Relaxed point defects in KPd2 (P63/mmc)

Each is one defect in a periodic cell, named by the atoms that it adds and removes. Nearby atoms may have rearranged, and its site needn't be the most stable one. Unless it was free, the lattice is the bulk crystal's, which may come from another functional.

One interstitial H atom (HK24Pd48), relaxed in r2SCAN with the lattice free:
73
Lattice="-8.3229 -4.8052 0 8.3229 -4.8052 0 0 0 18.1378" pbc="T T T"
Pd -4.174 -7.187 0.014
Pd -1.393 -7.197 0.008
Pd 1.396 -7.197 0.008
Pd 4.177 -7.187 0.014
Pd -5.545 -4.785 0.008
Pd 0.002 -4.809 0.014
Pd 5.548 -4.785 0.008
Pd -1.38 -2.396 0.008
Pd 1.384 -2.396 0.008
K 0.002 -9.598 1.687
K -2.773 -4.793 1.686
K 2.776 -4.793 1.686
Pd -5.553 -6.391 2.233
Pd 0.002 -6.401 2.233
Pd 5.556 -6.391 2.233
K -2.776 -7.994 2.834
K 2.779 -7.994 2.834
K 0.002 -3.194 2.834
Pd 0.002 -7.983 4.539
Pd -6.923 -5.6 4.539
Pd -4.174 -5.599 4.537
Pd -1.373 -5.603 4.537
Pd 1.377 -5.603 4.537
Pd 4.177 -5.599 4.537
Pd 6.926 -5.6 4.539
Pd -2.771 -3.176 4.537
Pd 2.774 -3.176 4.537
K -2.776 -7.994 6.241
K 2.779 -7.994 6.241
K 0.002 -3.194 6.241
Pd -5.553 -6.391 6.842
Pd 0.002 -6.401 6.842
Pd 5.556 -6.391 6.842
K 0.002 -9.598 7.397
K -2.773 -4.792 7.388
K 2.776 -4.792 7.388
Pd -4.174 -7.187 9.058
Pd -1.391 -7.2 9.068
Pd 1.394 -7.2 9.068
Pd 4.177 -7.187 9.058
Pd -5.548 -4.785 9.068
Pd 0.002 -4.809 9.058
Pd 5.551 -4.785 9.068
Pd -1.379 -2.393 9.068
Pd 1.382 -2.393 9.068
K -2.773 -4.792 10.74
K 2.776 -4.792 10.74
K 0.002 -9.598 10.776
Pd -2.817 -7.971 11.284
Pd 2.82 -7.971 11.284
Pd 0.002 -3.241 11.284
K -5.579 -6.376 11.898
K 0.002 -6.431 11.898
K 5.582 -6.376 11.898
Pd -1.497 -8.733 13.6
Pd 1.5 -8.733 13.6
Pd -2.826 -6.387 13.605
Pd 2.829 -6.387 13.605
Pd -1.366 -4.041 13.605
Pd 1.369 -4.041 13.605
Pd -4.127 -3.949 13.605
Pd 4.13 -3.949 13.605
Pd 0.002 -1.717 13.6
H 0.002 -9.598 13.867
K -5.584 -6.373 15.313
K 0.002 -6.437 15.313
K 5.587 -6.373 15.313
Pd -2.817 -7.97 15.927
Pd 2.82 -7.97 15.927
Pd 0.002 -3.242 15.927
K 0.002 -9.598 16.487
K -2.773 -4.792 16.47
K 2.776 -4.792 16.47
